Relaxed surfaces of Sc5As3Te2 (R-3m)

Miller indices refer to the conventional cell with roughly a = 4.0 Å, c = 49.1 Å. A slab's termination, or an adsorbate's site, needn't be the most stable one. Unless it was free, the lattice is the bulk crystal's, which may come from another functional.

A (01-12) slab (9 As, 15 Sc and 6 Te atoms), relaxed in r2SCAN with the first 14 atoms held:
30
Lattice="3.962 0 0 0 16.6004 0 0 0 27.1496" pbc="T T F"
Sc 1.981 9.093 11.507
Sc 0 2.291 11.716
Sc 1.981 12.891 12.036
Sc 0 6.089 12.244
As 1.981 0.749 12.656
Te 0 10.823 12.903
As 1.981 7.355 13.575
Sc 0 15.655 13.575
Te 0 3.886 14.247
As 1.981 13.96 14.494
Sc 0 8.62 14.906
Sc 1.981 1.818 15.114
Sc 0 12.418 15.434
Sc 1.981 5.616 15.642
Te 0 4.824 7.416
Sc 1.981 2.857 8.53
Sc 1.981 6.403 9.012
As 0 1.172 9.2
As 0 7.896 10.081
Sc 1.981 16.145 10.335
Te 1.981 4.342 10.957
As 0 14.354 10.997
As 0 0.355 16.153
Te 1.981 10.368 16.193
Sc 1.981 15.164 16.814
As 0 6.813 17.069
As 0 13.537 17.95
Sc 1.981 8.306 18.137
Sc 1.981 11.852 18.62
Te 0 9.886 19.733

A (01-15) slab (12 As, 20 Sc and 8 Te atoms), relaxed in r2SCAN with the first 20 atoms held:
40
Lattice="3.962 0 0 1.981 17.4082 0 0 0 29.4335" pbc="T T F"
As 3.962 16.995 11.759
Sc 1.981 7.995 12.261
Sc 1.981 15.154 12.329
Sc 3.962 4.905 12.397
As 3.962 13.312 12.9
Sc 1.981 11.616 13.521
Te 3.962 2.353 13.932
As 1.981 5.886 13.95
Te 3.962 9.419 13.968
Sc 1.981 0.156 14.378
As 1.981 15.868 15
Sc 3.962 6.868 15.502
Sc 1.981 3.777 15.638
Sc 3.962 14.027 15.57
As 1.981 12.185 16.14
Sc 3.962 10.489 16.761
Te 1.981 1.226 17.172
As 3.962 4.759 17.19
Te 1.981 8.292 17.208
Sc 1.981 16.437 17.619
Te 3.962 4.574 7.395
Sc 1.981 2.437 8.115
As 3.962 0.663 8.464
Sc 3.962 16.231 9.25
Sc 1.981 5.806 9.271
As 1.981 14.391 9.583
Sc 3.962 12.691 10.367
As 3.962 6.993 10.644
Te 1.981 10.586 10.68
Te 1.981 3.415 10.786
Sc 3.962 1.252 11.156
As 3.962 14.83 18.36
Sc 1.981 12.967 18.64
Sc 3.962 2.751 18.794
Sc 1.981 5.732 18.822
As 3.962 11.2 19.457
Sc 1.981 9.478 19.768
As 1.981 3.385 20.5
Te 3.962 7.392 20.66
Sc 3.962 4.72 21.401

A (01-18) slab (12 As, 20 Sc and 8 Te atoms), relaxed in r2SCAN:
40
Lattice="3.962 0 0 0 18.8165 0 0 0 27.2911" pbc="T T F"
Sc 0 15.509 7.884
Te 0 12.776 8.278
Sc 1.981 10.63 8.903
As 0 8.902 8.955
As 1.981 16.627 9.004
As 0 5.19 9.357
Sc 1.981 7.023 9.462
Te 0 1.273 9.595
Sc 1.981 3.401 9.789
Sc 1.981 14.115 10.337
Sc 0 17.252 10.731
Te 1.981 11.396 11.625
Sc 0 9.144 11.725
As 1.981 7.377 12.079
As 0 14.836 12.062
Sc 0 5.458 12.179
As 1.981 3.559 12.402
Sc 0 1.754 12.498
Te 1.981 18.33 12.656
Sc 0 12.544 13.551
Sc 1.981 15.541 13.74
Te 0 9.755 14.635
Sc 1.981 7.515 14.793
As 0 5.709 14.889
Sc 1.981 3.811 15.112
As 0 1.891 15.212
As 1.981 13.249 15.229
Sc 1.981 0.125 15.566
Te 0 16.689 15.666
Sc 1.981 10.834 16.56
Sc 0 13.97 16.954
Sc 0 5.868 17.502
Te 1.981 7.996 17.696
Sc 0 2.245 17.829
As 1.981 4.079 17.934
As 1.981 0.367 18.336
As 0 11.458 18.287
Sc 0 17.456 18.388
Te 1.981 15.309 19.013
Sc 1.981 12.576 19.407

A (10-11) slab (9 As, 15 Sc and 6 Te atoms), relaxed in r2SCAN with the first 14 atoms held:
30
Lattice="3.962 0 0 -1.981 16.4818 0 0 0 27.994" pbc="T T F"
As 0 8.36 11.648
As 0 1.707 12.111
Sc 1.981 13.698 12.423
Sc 1.981 9.873 12.689
Te 1.981 5.104 13.021
Sc 1.981 0.238 13.36
Te 0 11.854 13.698
Sc 0 7.085 14.03
Sc 0 3.26 14.296
As 1.981 15.251 14.608
As 1.981 8.598 15.071
As 1.981 1.945 15.534
Sc 0 13.936 15.846
Sc 0 10.111 16.112
Sc 0 2.618 8.058
As 1.981 1.137 8.625
Te 0 5.051 9.403
Sc 1.981 16.447 10.163
Sc 1.981 3.019 10.808
Sc 1.981 6.807 10.819
As 0 14.871 11.134
Te 0 5.406 16.528
Sc 0 0.418 16.627
Te 1.981 12.096 17.01
Sc 1.981 7.34 17.351
As 0 15.55 18.075
As 0 8.849 18.579
Sc 1.981 14.046 19.084
Sc 1.981 10.496 19.348
Te 0 12.372 20.593

A (0 1 -1 11) slab (24 As, 40 Sc and 16 Te atoms), relaxed in r2SCAN:
80
Lattice="7.9241 0 0 1.981 20.7033 0 0 0 25.8" pbc="T T F"
As 7.924 19.31 7.395
Te 3.955 2.32 8.385
Te 7.931 2.32 8.385
Sc 3.962 17.1 8.611
Sc 7.924 17.056 8.593
As 3.963 6.275 8.74
As 7.923 6.275 8.741
Te 7.924 14.118 8.813
Sc 1.981 4.43 8.902
Sc 5.942 4.421 8.894
As 3.962 10.077 8.857
As 7.924 10.07 8.879
Te 3.962 14.173 8.855
Sc 1.977 11.831 9.021
Sc 5.947 11.83 9.021
Sc 6.043 20.078 9.043
Sc 9.805 20.078 9.043
Sc 1.98 8.096 9.091
Sc 5.943 8.096 9.091
As 1.991 17.54 10.209
As 5.934 17.54 10.209
Te 1.981 0.127 11.131
Sc 1.985 14.951 11.086
Sc 5.939 14.951 11.086
Te 5.943 0.134 11.19
Sc 3.948 2.377 11.351
Sc 7.938 2.378 11.351
As 1.982 4.192 11.513
As 5.942 4.178 11.505
Sc 3.965 6.108 11.567
Sc 7.921 6.106 11.563
Sc 3.961 9.831 11.625
As 1.981 8.032 11.738
As 5.942 8.033 11.739
Sc 7.924 9.829 11.66
Te 1.982 12.067 11.825
Te 5.942 12.067 11.825
Sc 3.962 17.914 11.987
Sc 7.924 17.918 11.976
As 3.962 15.417 12.902
As 7.924 15.416 12.897
Sc 3.962 12.915 13.824
Sc 7.924 12.92 13.813
Te 1.98 18.766 13.975
Te 5.944 18.766 13.975
Sc 1.981 0.301 14.14
As 3.963 2.097 14.061
As 7.924 2.098 14.062
Sc 5.944 0.299 14.175
Sc 1.984 4.024 14.237
Sc 5.94 4.022 14.233
As 7.924 5.938 14.287
As 3.963 5.952 14.295
Sc 1.967 7.752 14.449
Sc 5.957 7.753 14.449
Te 3.962 9.996 14.61
Te 7.924 10.003 14.669
Sc 1.977 15.882 14.714
Sc 5.947 15.882 14.714
As 1.971 13.293 15.591
As 5.953 13.293 15.591
Sc 3.962 2.034 16.709
Sc 7.925 2.034 16.709
Sc 2.081 10.755 16.757
Sc 5.843 10.755 16.757
Sc 1.985 19.003 16.779
Sc 5.939 19.003 16.779
As 1.981 0.06 16.921
As 5.943 0.053 16.943
Sc 3.963 5.709 16.906
Sc 7.924 5.7 16.898
Te 7.924 16.66 16.945
Te 3.962 16.715 16.987
As 1.982 3.855 17.059
As 5.942 3.855 17.06
Sc 7.924 13.734 17.189
Sc 3.962 13.777 17.207
Te 1.975 7.81 17.415
Te 5.95 7.81 17.415
As 3.962 11.523 18.405
